Relaxed structures from a DFT study of interstitial H in amorphous In-Ga oxide (In:Ga = 1:5)

They can include metastable forms and reference structures, such as a clean host or a free molecule. Learned potentials proposed many of the starting structures, and made any amorphous part.

A periodic cell (Ga60HIn12O108, charge -1), relaxed in HSE06:
181
Lattice="12.9408 0 0 0 12.9408 0 0 0 12.9408" pbc="T T T"
O 3.277 9.965 0.04
O 9.62 12.289 0.084
Ga 6.177 5.284 0.19
In 12.24 8.181 0.167
O 6.078 8.603 0.203
Ga 10.065 1.177 0.4
O 2.926 2.152 0.404
In 2.673 12.929 0.416
O 8.307 1.675 0.469
O 5.867 2.093 0.483
Ga 7.89 8.323 0.46
Ga 5.164 10.257 0.462
O 8.53 9.994 0.723
O 7.623 4.283 0.814
O 6.475 11.643 0.769
O 0.19 3.319 1.042
O 1.144 8.472 0.998
Ga 5.626 0.32 1.093
O 0.003 6.113 1.085
O 11.679 0.568 1.203
Ga 9.45 4.294 1.231
O 10.468 2.789 1.36
Ga 1.986 3.314 1.447
O 10.639 8.22 1.437
O 11.835 10.845 1.396
Ga 1.935 6.765 1.534
O 2.818 5.002 1.568
Ga 7.14 2.565 1.771
O 8.057 7.104 1.795
O 1.476 11.832 1.751
O 5.599 5.909 1.892
In 2.262 9.955 1.928
Ga 12.076 2.207 2.148
O 4.158 12.921 2.135
O 10.407 5.518 2.188
In 10.011 10.114 2.165
O 4.52 10.318 2.261
Ga 12.732 12.357 2.31
O 6.87 0.827 2.569
Ga 4.312 4.822 2.701
O 3.088 8.013 2.744
Ga 9.719 7.215 2.832
O 0.509 1.152 2.866
Ga 12.198 5.875 2.86
O 5.313 3.269 2.998
O 8.333 3.223 3.065
Ga 6.769 6.806 3.128
O 2.019 3.221 3.297
O 1.157 6.478 3.373
O 9.64 11.814 3.382
Ga 7.928 12.629 3.533
Ga 4.435 8.977 3.61
Ga 4.855 11.851 3.571
O 9.207 8.905 3.694
O 6.148 8.398 3.79
O 1.272 9.674 3.847
O 11.355 7.2 3.913
O 6.709 11.336 3.933
O 11.187 2.221 3.952
O 12.641 4.533 4.106
O 12.383 11.795 4.088
O 8.512 6.258 4.202
Ga 1.596 1.618 4.279
Ga 9.421 2.298 4.283
Ga 1.615 4.792 4.296
O 3.45 5.268 4.281
Ga 4.811 2.15 4.388
Ga 1.806 7.977 4.37
In 7.34 4.254 4.607
O 6.038 5.793 4.609
O 4.088 10.506 4.671
O 4.793 0.343 4.823
In 7.582 9.639 4.794
O 8.549 0.81 4.911
Ga 1.019 11.192 4.897
O 1.98 12.795 4.915
Ga 10.748 11.493 4.959
O 3.201 2.228 5.317
Ga 12.093 3.182 5.255
O 3.458 8.148 5.337
Ga 11.781 8.173 5.384
O 6.136 2.817 5.53
O 9.051 3.583 5.545
In 4.399 6.338 5.715
O 0.691 2.352 5.755
O 11.544 9.954 5.801
Ga 8.867 6.837 5.89
O 0.529 7.548 5.857
O 9.007 10.869 5.902
Ga 3.313 0.351 6.123
O 1.575 4.889 6.228
O 7.608 8.083 6.335
Ga 3.692 9.977 6.405
O 1.746 10.535 6.441
O 10.673 12.812 6.365
Ga 8.734 12.623 6.499
O 10.382 7.727 6.631
O 6.899 12.904 6.67
Ga 6.714 1.794 6.888
O 11.31 3.405 6.883
O 5.785 9.922 6.908
Ga 2.047 3.06 6.989
Ga 0.707 6.215 7.178
O 3.977 11.861 7.174
O 9.081 5.627 7.289
Ga 9.475 3.76 7.374
Ga 5.76 11.705 7.451
O 2.669 1.304 7.642
In 10.277 9.742 7.551
O 4.461 6.528 7.713
O 8.018 2.686 7.879
O 3.688 3.654 7.878
Ga 6.982 8.878 7.874
O 3.199 9.155 8.033
Ga 1.601 10.087 8.2
Ga 10.865 12.849 8.217
O 12.063 6.147 8.293
O 5.666 1.823 8.384
Ga 10.255 6.608 8.389
O 8.346 9.986 8.415
O 8.987 12.801 8.422
Ga 12.05 3.133 8.621
O 0.931 3.43 8.57
O 0.063 9.195 8.648
Ga 4.531 4.964 8.749
O 1.631 6.776 8.677
O 11.135 11.162 8.836
Ga 3.898 1.939 8.879
O 11.75 1.263 8.999
Ga 3.319 7.495 8.964
H 3.701 12.391 8.953
O 10.363 3.784 9.124
O 6.352 4.727 9.143
O 6.251 11.731 9.2
O 10.437 8.308 9.343
Ga 6.892 2.929 9.435
O 6.596 7.826 9.365
Ga 8.068 11.582 9.486
O 1.458 11.362 9.569
In 12.908 7.44 9.79
O 3.818 12.892 9.789
O 9.068 6.037 9.887
Ga 7.212 6.137 9.978
O 3.842 5.914 10.127
In 12.592 10.54 10.251
Ga 1.465 3.112 10.389
O 3.329 2.728 10.462
O 3.584 8.459 10.555
O 1.079 1.286 10.661
O 8.227 2.916 10.764
O 12.364 3.31 10.783
Ga 9.693 9.17 10.841
Ga 2.093 12.629 10.826
Ga 12.201 1.159 10.851
O 5.84 2.264 10.869
Ga 10.028 3.245 10.855
Ga 5.438 12.266 10.871
O 8.563 10.591 10.967
In 5.56 8.459 11.118
O 0.707 8.728 11.319
O 7.304 12.825 11.304
O 12.25 12.282 11.425
Ga 9.943 6.286 11.489
O 11.782 6.643 11.475
O 5.507 10.524 11.496
O 10.569 1.629 11.593
O 1.611 4.558 11.598
O 6.585 6.397 11.695
Ga 3.25 5.407 11.803
O 11.205 9.8 11.771
Ga 7.286 1.7 11.89
O 9.019 7.815 11.945
Ga 4.407 2.466 12.119
Ga 2.43 8.616 12.056
O 4.634 0.259 12.299
O 10.17 4.621 12.268
O 4.66 4.395 12.48
In 12.589 4.676 12.458
Ga 7.989 11.492 12.595
O 2.813 6.92 12.749
Ga 11.249 11.518 12.741
